Relaxed point defects in AgMg2InS4 (I-42m)

Each is one defect in a periodic cell, named by the atoms that it adds and removes. Nearby atoms may have rearranged, and its site needn't be the most stable one. Unless it was free, the lattice is the bulk crystal's, which may come from another functional.

Ag in place of one In atom (Ag7In5Mg12S24, charge -2), relaxed in r2SCAN+rVV10:
48
Lattice="2.8885 -8.6655 -5.5933 2.8885 8.6655 -5.5933 8.6655 -2.8885 5.5933" pbc="T T T"
Ag 5.756 0.011 -11.146
Mg 5.821 -2.867 -8.374
Mg 8.633 -0.047 -8.381
Mg 5.734 2.861 -8.359
S 4.356 -4.364 -7.065
S 7.203 -1.428 -7.13
S 4.351 1.416 -7.12
Ag 8.59 -2.855 -5.652
In 5.77 -5.755 -5.599
Ag 5.793 0.002 -5.569
In 11.509 -0.009 -5.572
Ag 2.951 2.821 -5.636
In 5.781 5.741 -5.593
Ag 2.92 -2.841 -5.543
Ag 8.66 2.853 -5.522
S 4.38 -7.164 -4.141
S 7.178 -4.371 -4.123
S 12.94 -4.393 -4.132
S 4.335 -1.433 -4.07
S 10.113 -1.436 -4.147
S 7.232 1.435 -4.068
S 4.37 4.345 -4.14
Mg 8.658 -5.778 -2.801
Mg 5.727 -2.861 -2.817
Mg 11.582 -2.85 -2.777
Mg 2.911 -0.05 -2.806
Mg 8.648 0.03 -2.822
Mg 5.818 2.852 -2.83
Mg 11.564 2.872 -2.787
Mg 8.655 5.766 -2.804
S 10.051 -10.069 -1.455
S 7.259 -7.268 -1.479
S 10.072 -4.303 -1.476
S 7.281 -1.504 -1.459
S 4.277 1.5 -1.458
S 4.309 -4.324 -1.445
S 1.458 -1.488 -1.42
S 10.095 1.467 -1.436
S 7.256 4.305 -1.445
In 8.7 -2.882 -0.004
Ag 5.788 0.007 -0.043
In 8.675 2.889 -0.025
S 10.059 -7.257 1.432
S 4.321 -1.484 1.424
S 7.259 1.483 1.449
S 7.294 -4.279 1.469
S 10.074 -1.478 1.484
Mg 8.659 -0.001 2.802

Ag in place of one In atom (Ag7In5Mg12S24, charge -1, atomic moments summing to 0.8 μB), relaxed in r2SCAN+rVV10:
48
Lattice="2.8885 -8.6655 -5.5933 2.8885 8.6655 -5.5933 8.6655 -2.8885 5.5933" pbc="T T T"
Ag 5.76 0.016 -11.156
Mg 5.793 -2.868 -8.388
Mg 5.774 2.846 -8.362
S 4.352 -4.345 -7.054
S 7.185 -1.35 -7.149
S 4.357 1.342 -7.123
Ag 8.577 -2.817 -5.696
Ag 2.975 2.804 -5.656
In 5.778 -5.738 -5.604
Ag 5.791 0.002 -5.599
In 11.535 -0.002 -5.584
In 5.78 5.749 -5.592
Ag 2.914 -2.839 -5.507
Ag 8.633 2.851 -5.521
S 4.388 -7.161 -4.157
S 12.943 -4.392 -4.155
S 10.121 -1.432 -4.16
S 7.183 -4.336 -4.138
S 4.328 -1.381 -4.074
S 7.237 1.388 -4.07
S 4.372 4.344 -4.13
Mg 5.794 -8.659 -2.824
Mg 8.65 -5.768 -2.808
Mg 11.537 -2.91 -2.813
Mg 5.731 -2.844 -2.813
Mg 2.887 -0.026 -2.772
Mg 8.666 -0.002 -2.793
Mg 5.813 2.834 -2.822
Mg 11.568 2.87 -2.782
Mg 8.665 5.767 -2.795
S 10.063 -10.066 -1.459
S 7.263 -7.248 -1.46
S 10.065 -4.321 -1.453
S 4.308 -4.318 -1.447
S 1.455 -1.493 -1.416
S 7.275 -1.505 -1.444
S 10.109 1.448 -1.422
S 4.282 1.499 -1.445
S 7.239 4.306 -1.443
In 8.685 -2.896 0.012
Ag 5.779 -0.003 -0.03
In 8.66 2.873 -0.017
S 4.316 -1.497 1.44
S 10.074 -7.28 1.467
S 7.28 -4.302 1.477
S 10.081 -1.475 1.47
S 7.249 1.479 1.453
Mg 8.666 0.006 2.799

Mg in place of one S atom (Ag6In6Mg13S23, charge +2), loosely relaxed in r2SCAN+rVV10:
48
Lattice="2.8885 -8.6655 -5.5933 2.8885 8.6655 -5.5933 8.6655 -2.8885 5.5933" pbc="T T T"
Mg 6.253 0.315 -8.859
Mg 5.682 -3.05 -8.409
Mg 5.284 3.527 -7.715
S 4.485 1.306 -7.344
S 7.043 -1.322 -7.172
Mg 9.402 -0.863 -7.248
S 4.374 -4.509 -7.043
Ag 8.719 2.84 -5.569
Ag 8.542 -3.391 -5.48
In 5.7 0.017 -5.491
In 5.304 -6.255 -5.36
S 10.076 -1.358 -4.515
S 13.138 -4.283 -4.277
S 4.292 -1.444 -4.196
S 7.112 1.483 -4.164
S 4.422 4.398 -4.189
S 6.878 -4.603 -4.148
Mg 11.442 -2.915 -3.103
Mg 8.663 0.021 -2.96
Mg 8.601 -5.831 -2.94
Mg 5.745 -2.896 -2.84
Mg 2.933 0.045 -2.815
Mg 5.694 2.899 -2.704
S 10.045 -4.273 -1.682
S 10.135 1.523 -1.657
S 7.27 -1.434 -1.593
S 7.316 4.398 -1.559
S 10.118 -9.99 -1.504
S 7.335 -7.265 -1.4
S 1.555 -1.442 -1.42
S 4.208 1.51 -1.391
S 4.356 -4.155 -1.26
Ag 11.63 -5.682 -0.324
Ag 0.477 0.519 -0.271
In 8.733 -2.82 -0.181
In 8.76 2.939 -0.152
Ag 5.838 0.079 -0.103
Ag 11.46 0.217 0.021
In 8.932 -8.463 0.055
In 3.001 -2.663 0.195
S 7.347 -4.22 1.307
S 10.145 -1.472 1.33
S 7.354 1.572 1.321
S 10.244 -7.036 1.478
S 4.374 -1.279 1.637
Mg 8.705 -5.59 2.725
Mg 5.932 -2.854 2.658
Mg 8.71 0.041 2.658

Mg in place of one S atom (Ag6In6Mg13S23, charge +4), loosely relaxed in r2SCAN+rVV10:
48
Lattice="2.8885 -8.6655 -5.5933 2.8885 8.6655 -5.5933 8.6655 -2.8885 5.5933" pbc="T T T"
Mg 5.893 0.036 -8.835
Mg 5.676 -3.136 -8.636
Mg 5.171 3.54 -7.435
S 6.992 -1.443 -7.259
S 4.417 1.249 -7.349
Mg 9.3 -0.702 -7.22
S 4.334 -4.356 -7.049
In 6.171 -5.434 -5.949
Ag 8.7 -3.327 -5.574
In 5.662 -0.083 -5.546
S 10.054 -1.356 -4.529
S 7.199 1.374 -4.36
S 4.438 4.31 -4.358
S 12.912 -4.396 -4.251
S 4.29 -1.412 -4.104
S 7.105 -4.386 -4.024
Mg 11.285 -2.9 -3.052
Mg 8.649 -0.014 -2.982
Mg 5.861 2.842 -2.989
Mg 8.706 -5.846 -2.84
Mg 2.916 0.101 -2.783
Mg 5.726 -2.797 -2.727
S 10.129 1.526 -1.738
S 7.3 4.344 -1.671
S 10.054 -4.281 -1.551
S 7.29 -1.388 -1.515
S 4.469 1.483 -1.475
S 10.12 -9.912 -1.426
S 1.62 -1.418 -1.368
S 7.363 -7.186 -1.341
S 4.374 -4.158 -1.25
Ag 11.259 5.521 -0.471
In 8.623 2.801 -0.274
Ag 11.546 -5.641 -0.098
In 8.714 -2.809 -0.109
Ag 11.352 0.189 -0.066
In 8.9 -8.413 0.142
Ag 5.905 -5.694 0.08
Ag 5.894 -0.028 0.093
In 3.091 -2.654 0.219
S 7.359 -4.153 1.431
S 10.171 -1.447 1.364
S 7.383 1.544 1.394
S 10.315 -7.136 1.603
S 4.311 -1.201 1.701
Mg 8.785 -5.586 2.711
Mg 5.909 -2.748 2.71
Mg 8.738 -0.015 2.696

Mg in place of one S atom (Ag6In6Mg13S23, charge -2), loosely relaxed in r2SCAN+rVV10:
48
Lattice="2.8885 -8.6655 -5.5933 2.8885 8.6655 -5.5933 8.6655 -2.8885 5.5933" pbc="T T T"
Mg 5.765 -2.801 -8.548
Mg 8.357 -0.287 -8.398
Mg 5.493 2.561 -8.322
S 4.255 -4.26 -7.416
S 7.108 -1.642 -6.85
S 4.15 1.282 -6.79
In 5.473 -6.058 -6.079
In 5.733 -0.095 -5.506
Ag 2.833 3.09 -5.457
Ag 8.853 -2.912 -5.386
Ag 3.683 -7.829 -4.646
S 13.004 -4.206 -4.254
S 7.149 -4.424 -4.201
S 7.246 1.352 -4.173
S 4.483 4.514 -4.219
S 4.272 -1.55 -4.14
S 10.26 -1.352 -4.049
Mg 5.476 -6.051 -3.299
Mg 8.628 -5.845 -2.863
Mg 2.815 -0.046 -2.872
Mg 5.882 2.986 -2.945
Mg 11.517 -2.983 -2.768
Mg 5.793 -2.917 -2.846
Mg 8.71 -0.018 -2.768
S 6.932 -7.255 -1.757
S 4.412 1.454 -1.849
S 4.33 -4.562 -1.67
S 7.196 -1.481 -1.47
S 7.293 4.326 -1.47
S 10.033 -4.442 -1.449
S 10.034 1.561 -1.439
S 10.455 -10.284 -1.255
S 1.336 -1.116 -1.232
In 2.997 -2.742 -0.224
In 8.817 -8.564 -0.143
In 8.638 -2.934 -0.085
Ag 5.487 0.008 -0.093
Ag 11.526 -6.079 -0.008
Ag 5.843 -5.78 0.049
In 8.644 2.937 0.093
S 10.022 -1.495 1.354
S 7.144 1.402 1.352
S 7.262 -4.295 1.465
S 4.346 -1.513 1.579
S 10.076 -7.198 1.738
Mg 8.545 -0.075 2.729
Mg 5.935 -2.82 2.949
Mg 8.711 -5.613 2.98

Mg in place of one S atom (Ag6In6Mg13S23, charge +3, atomic moments summing to 0.5 μB), loosely relaxed in r2SCAN+rVV10:
48
Lattice="2.8885 -8.6655 -5.5933 2.8885 8.6655 -5.5933 8.6655 -2.8885 5.5933" pbc="T T T"
Mg 6.124 0.239 -8.897
Mg 5.733 -3.099 -8.463
Mg 5.177 3.58 -7.498
S 4.473 1.285 -7.361
S 7.048 -1.337 -7.237
Mg 9.393 -0.772 -7.232
S 4.329 -4.44 -7.052
In 5.565 -5.99 -5.537
Ag 8.627 -3.299 -5.538
In 5.704 -0.017 -5.528
S 10.076 -1.338 -4.508
S 4.439 4.354 -4.279
S 13.056 -4.343 -4.236
S 4.309 -1.428 -4.173
S 7.136 1.448 -4.22
S 6.994 -4.48 -4.137
Mg 11.382 -2.895 -3.076
Mg 8.66 0.019 -2.959
Mg 8.638 -5.812 -2.907
Mg 5.745 -2.858 -2.801
Mg 2.929 0.058 -2.821
Mg 5.751 2.886 -2.796
S 10.151 1.528 -1.681
S 10.053 -4.269 -1.632
S 7.282 -1.414 -1.564
S 7.326 4.378 -1.601
S 10.093 -9.917 -1.471
S 7.354 -7.202 -1.363
S 1.633 -1.474 -1.409
S 4.29 1.491 -1.423
S 4.378 -4.164 -1.259
Ag 11.588 -5.65 -0.222
In 8.727 -2.813 -0.158
In 8.707 2.878 -0.199
Ag 5.872 0.048 -0.044
Ag 11.446 0.16 -0.049
In 8.912 -8.403 0.119
Ag 5.853 -5.77 0.076
In 3.091 -2.67 0.226
S 10.154 -1.461 1.342
S 7.358 1.569 1.349
S 7.363 -4.186 1.364
S 10.309 -7.087 1.553
S 4.373 -1.225 1.665
Mg 8.751 -5.595 2.705
Mg 5.929 -2.807 2.681
Mg 8.715 0.019 2.659
Ag 8.546 -2.988 5.129

Mg in place of one Ag atom (Ag5In6Mg13S24, charge +1), relaxed in r2SCAN+rVV10:
48
Lattice="2.8885 -8.6655 -5.5933 2.8885 8.6655 -5.5933 8.6655 -2.8885 5.5933" pbc="T T T"
Mg 5.779 -2.892 -8.38
Mg 8.663 -0.01 -8.374
Mg 5.766 2.892 -8.374
S 4.35 -4.364 -7.062
S 7.172 -1.404 -7.052
S 4.369 1.401 -7.057
In 5.781 -5.763 -5.63
Ag 8.632 -2.897 -5.58
In 5.772 0.004 -5.582
In 11.536 0.014 -5.567
Ag 2.889 2.874 -5.585
In 5.792 5.764 -5.562
S 4.314 -7.234 -4.199
S 13.015 -4.315 -4.205
S 7.153 -4.392 -4.13
S 4.361 -1.41 -4.133
S 10.141 -1.421 -4.146
S 7.187 1.413 -4.139
S 4.359 4.37 -4.135
Mg 8.666 -5.774 -2.804
Mg 5.774 -2.879 -2.795
Mg 11.546 -2.882 -2.79
Mg 2.895 0.004 -2.81
Mg 8.662 -0.003 -2.802
Mg 5.777 2.885 -2.799
S 7.267 -7.269 -1.467
S 4.283 -4.285 -1.459
S 10.077 -4.301 -1.472
S 7.259 -1.479 -1.46
S 4.294 1.473 -1.457
S 10.087 1.475 -1.462
S 7.248 4.31 -1.458
S 10.122 -10.122 -1.4
S 1.43 -1.431 -1.394
Ag 5.78 -5.774 0.001
Ag 11.552 -5.761 0.001
In 8.669 -2.889 -0.017
Ag 5.798 0.012 0.003
In 8.658 2.88 -0.042
S 10.084 -7.254 1.456
S 7.266 -4.291 1.456
S 4.304 -1.463 1.459
S 10.068 -1.492 1.46
S 7.279 1.499 1.457
Mg 8.661 -5.783 2.782
Mg 5.769 -2.897 2.781
Mg 8.673 0.001 2.774
Mg 8.664 -2.886 5.587

In in place of one S atom (Ag6In7Mg12S23, charge +1), relaxed in r2SCAN+rVV10:
48
Lattice="2.8885 -8.6655 -5.5933 2.8885 8.6655 -5.5933 8.6655 -2.8885 5.5933" pbc="T T T"
Mg 5.828 -3.037 -8.252
Mg 5.041 3.488 -7.62
S 7.228 -1.243 -7.255
S 4.32 1.31 -6.975
S 4.558 -4.606 -6.868
Ag 3.079 -2.967 -5.72
Ag 8.573 -2.805 -5.711
In 5.879 -0.038 -5.563
In 11.522 0.031 -5.589
Ag 2.895 2.939 -5.589
In 5.875 -6.225 -5.21
In 3 -7.155 -4.273
S 7.291 -4.359 -4.186
S 4.446 -1.455 -4.171
S 10.173 -1.452 -4.186
S 4.445 4.396 -4.186
S 12.967 -4.524 -4.063
S 7.251 1.415 -4.145
Mg 5.914 -8.469 -2.908
Mg 3.02 0.033 -2.856
Mg 8.754 -5.716 -2.822
Mg 5.846 -2.953 -2.847
Mg 11.536 -2.951 -2.818
Mg 8.717 -0.021 -2.826
Mg 5.832 2.899 -2.798
S 10.113 -10.029 -1.453
S 1.585 -1.511 -1.54
S 7.323 -1.514 -1.517
S 4.389 1.478 -1.513
S 10.135 1.508 -1.516
S 7.304 4.321 -1.455
S 7.314 -7.158 -1.445
S 4.277 -4.268 -1.432
S 10.155 -4.335 -1.397
Ag 11.174 5.198 -0.44
Ag 5.906 0.048 -0.131
Ag 5.783 -5.736 0.02
In 8.74 -2.851 -0.034
In 8.641 2.821 -0.022
In 3.003 -2.757 0.089
S 10.081 -7.186 1.437
S 7.244 -4.187 1.412
S 10.131 -1.471 1.45
S 4.414 -1.351 1.454
S 7.314 1.437 1.491
Mg 8.612 -5.672 2.688
Mg 5.783 -2.841 2.802
Mg 8.803 0.036 2.836

In in place of one S atom (Ag6In7Mg12S23, charge +3), loosely relaxed in r2SCAN+rVV10:
48
Lattice="2.8885 -8.6655 -5.5933 2.8885 8.6655 -5.5933 8.6655 -2.8885 5.5933" pbc="T T T"
In 6.491 0.804 -9.129
Mg 5.702 -2.995 -8.581
Mg 9.238 -0.606 -7.573
Mg 5.103 3.524 -7.494
S 7.018 -1.403 -7.188
S 4.402 1.247 -7.202
S 4.32 -4.338 -7.08
In 6.045 -5.505 -5.895
Ag 8.576 -2.964 -5.687
In 5.715 -0.067 -5.501
Ag 8.712 2.902 -5.511
S 10.106 -1.398 -4.325
S 4.405 4.335 -4.284
S 12.946 -4.353 -4.229
S 7.194 1.373 -4.22
S 7.147 -4.381 -4.101
S 4.313 -1.44 -4.101
Mg 11.4 -2.946 -2.943
Mg 8.686 -0.012 -2.875
Mg 5.829 2.875 -2.904
Mg 8.683 -5.847 -2.842
Mg 5.723 -2.883 -2.757
Mg 2.876 0.042 -2.818
S 10.131 1.512 -1.597
S 7.256 4.347 -1.565
S 10.088 -9.969 -1.466
S 10.039 -4.319 -1.524
S 7.275 -1.464 -1.536
S 4.366 1.469 -1.488
S 1.584 -1.5 -1.44
S 7.338 -7.217 -1.342
S 4.33 -4.246 -1.304
Ag 11.355 5.573 -0.387
In 8.66 2.878 -0.152
Ag 11.537 -5.671 -0.061
In 8.692 -2.847 -0.09
Ag 11.515 0.004 -0.125
Ag 5.925 0.038 -0.047
In 8.825 -8.551 0.128
In 3.037 -2.721 0.16
S 7.319 -4.226 1.406
S 10.128 -1.46 1.375
S 7.336 1.525 1.398
S 10.24 -7.199 1.545
S 4.416 -1.311 1.546
Mg 8.71 -5.67 2.703
Mg 5.883 -2.865 2.749
Mg 8.698 -0.011 2.7

In in place of one S atom (Ag6In7Mg12S23, charge -1), loosely relaxed in r2SCAN+rVV10:
48
Lattice="2.8885 -8.6655 -5.5933 2.8885 8.6655 -5.5933 8.6655 -2.8885 5.5933" pbc="T T T"
Mg 5.787 -2.805 -8.495
Mg 5.383 2.915 -8.295
Mg 9.202 -0.552 -7.736
S 4.364 -4.321 -7.288
S 7.169 -1.581 -6.878
S 4.206 1.359 -6.827
In 5.517 -6.057 -5.813
Ag 2.963 -2.935 -5.735
In 5.794 -0.017 -5.53
Ag 8.67 -3.038 -5.333
Ag 2.7 -7.347 -5.143
S 13.076 -4.182 -4.26
S 7.057 -4.579 -4.192
S 7.259 1.413 -4.158
S 4.425 4.44 -4.178
S 4.366 -1.476 -4.144
S 10.204 -1.392 -4.111
In 4.736 -7.392 -3.469
Mg 5.784 -3.005 -2.875
Mg 5.848 2.947 -2.866
Mg 8.605 -5.872 -2.845
Mg 11.592 -2.917 -2.792
Mg 2.896 -0.032 -2.838
Mg 8.699 0.007 -2.776
S 10.032 -10.027 -1.668
S 4.37 1.495 -1.693
S 10.054 -4.358 -1.555
S 4.225 -4.362 -1.511
S 7.238 -1.526 -1.53
S 10.065 1.575 -1.457
S 7.27 4.388 -1.484
S 1.443 -1.222 -1.262
S 7.531 -7.361 -1.216
Ag 5.782 -5.853 -0.189
In 8.678 -2.928 -0.096
In 2.89 -2.815 -0.083
Ag 5.726 0.045 -0.132
In 8.696 3.023 0.018
Ag 11.448 0.127 0.106
In 9.04 -8.652 0.288
S 7.263 -4.354 1.336
S 7.238 1.526 1.314
S 4.382 -1.516 1.408
S 10.036 -1.536 1.405
S 10.112 -6.87 1.648
Mg 8.638 0.044 2.641
Mg 5.85 -2.967 2.672
Mg 8.643 -5.511 2.967

In in place of one S atom (Ag6In7Mg12S23, charge -3), loosely relaxed in r2SCAN+rVV10:
48
Lattice="2.8885 -8.6655 -5.5933 2.8885 8.6655 -5.5933 8.6655 -2.8885 5.5933" pbc="T T T"
Mg 5.81 -2.788 -8.341
Mg 5.776 3.053 -8.122
Mg 9.107 -0.465 -7.795
S 4.343 -4.333 -7.208
S 4.282 1.433 -6.852
S 7.231 -1.673 -6.67
Ag 2.962 -2.943 -5.607
In 5.869 0.06 -5.539
Ag 2.87 3.123 -5.542
In 5.454 -5.916 -5.448
Ag 8.848 -3.062 -5.169
S 7.324 1.539 -4.202
S 12.948 -4.319 -4.15
S 4.395 -1.367 -4.118
S 4.414 4.575 -4.146
S 7.178 -4.485 -3.992
S 10.295 -1.364 -4.014
In 4.417 -7.729 -3.662
Mg 5.809 2.971 -2.897
Mg 5.787 -2.894 -2.786
Mg 2.881 0.085 -2.849
Mg 8.751 0.097 -2.836
Mg 8.613 -5.927 -2.671
Mg 11.599 -2.895 -2.688
S 4.257 1.66 -1.634
S 10.088 -4.352 -1.457
S 7.303 -1.401 -1.528
S 10.058 1.643 -1.459
S 7.263 4.381 -1.495
S 1.293 -1.124 -1.424
Ag 5.242 -6.481 -1.291
S 4.25 -3.984 -1.245
S 7.662 -7.526 -1.1
Ag 5.656 0.128 -0.228
In 8.63 -2.91 -0.074
In 2.78 -2.45 0.036
In 8.597 2.979 0.045
Ag 11.2 -10.889 0.12
In 9.346 -8.877 0.336
S 7.214 -4.507 1.134
S 10.085 -1.458 1.3
S 7.177 1.495 1.37
S 4.499 -1.437 1.47
S 10.196 -6.964 1.751
Mg 5.856 -3.104 2.517
Mg 8.682 0.032 2.627
Mg 8.618 -5.539 2.813
S 7.152 -1.473 3.661

In in place of one S atom (Ag6In7Mg12S23, charge +2, atomic moments summing to 0.6 μB), relaxed in r2SCAN+rVV10:
48
Lattice="2.8885 -8.6655 -5.5933 2.8885 8.6655 -5.5933 8.6655 -2.8885 5.5933" pbc="T T T"
Mg 5.83 -3.026 -8.518
Mg 8.991 -0.233 -7.995
S 7.146 -1.444 -7.161
Mg 4.887 3.68 -7.188
S 4.437 -4.376 -7.076
S 4.439 1.309 -7.148
Ag 8.659 -2.931 -5.693
Ag 2.947 -2.934 -5.636
In 5.802 -0.083 -5.575
In 5.731 -5.833 -5.484
In 11.598 0.028 -5.502
Ag 8.606 2.913 -5.541
S 4.472 4.32 -4.397
S 12.967 -4.467 -4.175
S 7.236 -4.365 -4.157
S 10.162 -1.468 -4.203
S 7.196 1.358 -4.167
In 3.236 -6.944 -4.053
S 4.369 -1.443 -4.15
Mg 8.728 -5.772 -2.856
Mg 11.526 -2.984 -2.855
Mg 8.711 -0.033 -2.853
Mg 5.792 2.87 -2.85
Mg 5.804 -2.913 -2.838
Mg 2.949 0.015 -2.82
S 10.189 1.481 -1.575
S 1.596 -1.549 -1.478
S 7.287 -1.484 -1.524
S 4.271 1.541 -1.493
S 7.308 4.293 -1.549
S 10.152 -9.988 -1.42
S 7.347 -7.171 -1.353
S 4.298 -4.264 -1.429
S 10.111 -4.348 -1.445
Ag 11.351 5.444 -0.311
Ag 5.874 0.128 -0.216
In 8.689 -2.878 -0.084
Ag 11.409 -0.152 -0.061
In 8.681 2.834 -0.105
In 3.142 -2.698 0.118
S 7.275 -4.252 1.398
S 7.303 1.473 1.394
S 10.058 -1.531 1.464
S 4.509 -1.302 1.504
S 10.26 -7.368 1.58
Mg 8.701 -5.691 2.653
Mg 5.891 -2.866 2.819
Mg 8.733 0.059 2.757

In in place of one S atom (Ag6In7Mg12S23, charge -2, atomic moments summing to 0.5 μB), loosely relaxed in r2SCAN+rVV10:
48
Lattice="2.8885 -8.6655 -5.5933 2.8885 8.6655 -5.5933 8.6655 -2.8885 5.5933" pbc="T T T"
Mg 5.807 -2.768 -8.475
Mg 5.457 2.947 -8.329
Mg 9.138 -0.526 -7.832
S 4.359 -4.302 -7.307
S 7.186 -1.616 -6.806
S 4.23 1.384 -6.846
In 5.441 -6.025 -5.731
Ag 2.966 -2.94 -5.723
In 5.802 -0.003 -5.541
Ag 8.736 -3.054 -5.278
Ag 2.707 -7.49 -5.205
S 13.058 -4.189 -4.252
S 7.098 -4.571 -4.177
S 4.43 4.492 -4.177
S 4.369 -1.458 -4.137
S 10.203 -1.386 -4.077
S 7.241 1.427 -4.137
In 4.66 -7.357 -3.421
Mg 5.768 -3.027 -2.874
Mg 5.809 2.963 -2.864
Mg 8.589 -5.908 -2.813
Mg 11.594 -2.904 -2.781
Mg 2.878 -0.02 -2.835
Mg 8.689 0.011 -2.773
S 4.314 1.535 -1.674
S 10.056 -4.365 -1.556
S 4.213 -4.317 -1.466
S 7.229 -1.531 -1.537
S 10.05 1.583 -1.451
S 7.272 4.375 -1.494
S 1.399 -1.189 -1.28
S 7.563 -7.438 -1.196
Ag 5.77 -5.914 -0.241
Ag 5.699 0.058 -0.178
In 8.667 -2.937 -0.104
In 2.911 -2.729 -0.083
In 8.669 3.015 0.045
Ag 11.483 0.166 0.103
In 9.131 -8.727 0.308
S 7.257 -4.394 1.297
S 7.213 1.501 1.318
S 4.452 -1.517 1.418
S 10.055 -1.528 1.359
S 10.122 -6.841 1.666
Mg 8.656 0.038 2.617
Mg 5.863 -3.003 2.653
Mg 8.634 -5.51 2.964
S 7.174 -1.399 3.842

In in place of one Ag atom (Ag5In7Mg12S24, charge +2), relaxed in r2SCAN+rVV10:
48
Lattice="2.8885 -8.6655 -5.5933 2.8885 8.6655 -5.5933 8.6655 -2.8885 5.5933" pbc="T T T"
Mg 5.807 -2.912 -8.357
Mg 8.684 -0.047 -8.336
Mg 5.73 2.917 -8.334
S 4.337 -4.349 -7.061
S 4.372 1.392 -7.051
S 7.164 -1.406 -7.043
In 5.82 -5.722 -5.675
In 2.887 -8.661 -5.591
Ag 8.607 -2.908 -5.573
In 5.772 0.003 -5.566
Ag 2.889 2.854 -5.587
In 11.496 0.052 -5.519
In 5.831 5.726 -5.509
S 4.34 -7.205 -4.175
S 12.982 -4.341 -4.191
S 10.124 -1.433 -4.155
S 7.138 -4.395 -4.114
S 4.357 -1.414 -4.128
S 7.194 1.414 -4.143
S 4.347 4.356 -4.137
Mg 8.67 -5.767 -2.807
Mg 5.774 -2.865 -2.788
Mg 11.516 -2.849 -2.759
Mg 2.924 0.037 -2.839
Mg 8.654 -0.009 -2.806
Mg 5.778 2.874 -2.81
Mg 11.517 2.864 -2.839
Mg 8.641 5.733 -2.84
S 7.274 -7.266 -1.475
S 4.285 -4.279 -1.46
S 10.079 -4.305 -1.477
S 7.262 -1.479 -1.459
S 4.309 1.467 -1.451
S 10.098 1.457 -1.466
S 7.229 4.318 -1.46
S 10.102 -10.092 -1.419
S 1.457 -1.453 -1.408
In 8.619 2.838 -0.101
Ag 5.779 -5.777 0.003
Ag 11.552 -5.739 0
In 8.67 -2.892 -0.03
Ag 5.824 0.014 -0.003
S 7.267 -4.292 1.444
S 10.097 -7.239 1.455
S 10.068 -1.5 1.452
S 4.324 -1.447 1.459
S 7.283 1.507 1.46
Mg 8.712 0.024 2.734

In in place of one Mg atom (Ag6In7Mg11S24, charge +1), relaxed in r2SCAN+rVV10:
48
Lattice="2.8885 -8.6655 -5.5933 2.8885 8.6655 -5.5933 8.6655 -2.8885 5.5933" pbc="T T T"
Mg 5.764 -2.892 -8.392
Mg 8.687 -0.017 -8.37
In 5.774 2.88 -8.39
S 4.353 -4.367 -7.054
S 7.184 -1.41 -7.06
S 4.352 1.401 -7.017
In 5.807 -5.734 -5.634
Ag 8.667 -2.891 -5.585
Ag 2.901 -2.85 -5.619
In 5.819 -0.032 -5.563
In 11.527 -0.047 -5.637
In 5.739 5.798 -5.552
Ag 8.698 2.854 -5.548
S 4.372 -7.201 -4.173
S 7.178 -4.371 -4.127
S 12.97 -4.367 -4.142
S 4.365 -1.408 -4.136
S 10.147 -1.401 -4.133
S 7.184 1.407 -4.128
S 4.364 4.358 -4.122
Mg 8.677 -5.779 -2.806
Mg 5.786 -2.875 -2.813
Mg 11.539 -2.911 -2.829
Mg 2.889 0.008 -2.799
Mg 8.662 -0.001 -2.786
Mg 5.782 2.886 -2.782
Mg 11.535 2.899 -2.78
Mg 8.665 5.763 -2.807
S 10.079 -10.082 -1.473
S 7.262 -7.254 -1.462
S 10.071 -4.289 -1.465
S 1.494 -1.495 -1.47
S 7.246 -1.482 -1.46
S 4.297 1.475 -1.454
S 10.077 1.479 -1.461
S 7.258 4.301 -1.457
S 4.31 -4.308 -1.42
In 8.665 -2.882 -0.009
Ag 5.791 0.012 0.008
Ag 11.522 0.026 0.036
In 8.667 2.891 -0.006
Ag 11.537 5.747 -0.034
S 10.073 -7.25 1.418
S 7.267 -4.299 1.449
S 4.302 -1.477 1.451
S 10.074 -1.488 1.457
S 7.265 1.487 1.453
Mg 8.665 -0.001 2.779

In in place of one Mg atom (Ag6In7Mg11S24, charge -1), relaxed in r2SCAN+rVV10:
48
Lattice="2.8885 -8.6655 -5.5933 2.8885 8.6655 -5.5933 8.6655 -2.8885 5.5933" pbc="T T T"
Mg 5.747 -2.856 -8.465
In 6.077 2.449 -7.858
S 4.367 -4.31 -7.083
S 7.106 -1.368 -7.12
S 3.694 1.179 -6.809
In 5.654 0.136 -5.752
In 5.839 -5.763 -5.736
Ag 8.567 -2.855 -5.687
Ag 8.639 2.929 -5.552
In 11.607 -0.007 -5.501
Ag 2.863 -2.97 -5.413
S 4.529 -7.295 -4.399
S 7.198 -4.392 -4.182
S 12.896 -4.35 -4.185
S 4.434 -1.396 -4.179
S 10.079 -1.445 -4.193
S 7.161 1.383 -4.177
S 4.417 4.467 -4.193
Mg 5.92 -2.764 -2.867
Mg 2.958 0.007 -2.85
Mg 5.826 2.943 -2.907
Mg 5.769 -8.632 -2.786
Mg 8.562 -5.87 -2.808
Mg 11.313 -3.063 -2.831
Mg 8.697 0.034 -2.848
S 4.402 1.51 -1.574
S 10.065 -10.04 -1.453
S 1.524 -1.46 -1.513
S 10.062 1.54 -1.501
S 7.244 4.346 -1.508
S 7.241 -7.3 -1.37
S 9.969 -4.503 -1.4
S 4.538 -4.002 -1.365
S 7.376 -1.427 -1.445
In 8.615 2.905 -0.059
Ag 11.52 5.734 -0.059
In 8.721 -2.904 0.004
In 2.972 -2.749 -0.011
Ag 5.769 -0.012 -0.048
Ag 11.414 0.171 0.16
S 7.243 1.493 1.428
S 7.333 -4.315 1.491
S 10.019 -1.481 1.55
S 4.356 -1.417 1.524
S 10.202 -7.457 1.631
Mg 8.779 -5.832 2.766
Mg 5.838 -2.884 2.781
Mg 8.638 0.044 2.821
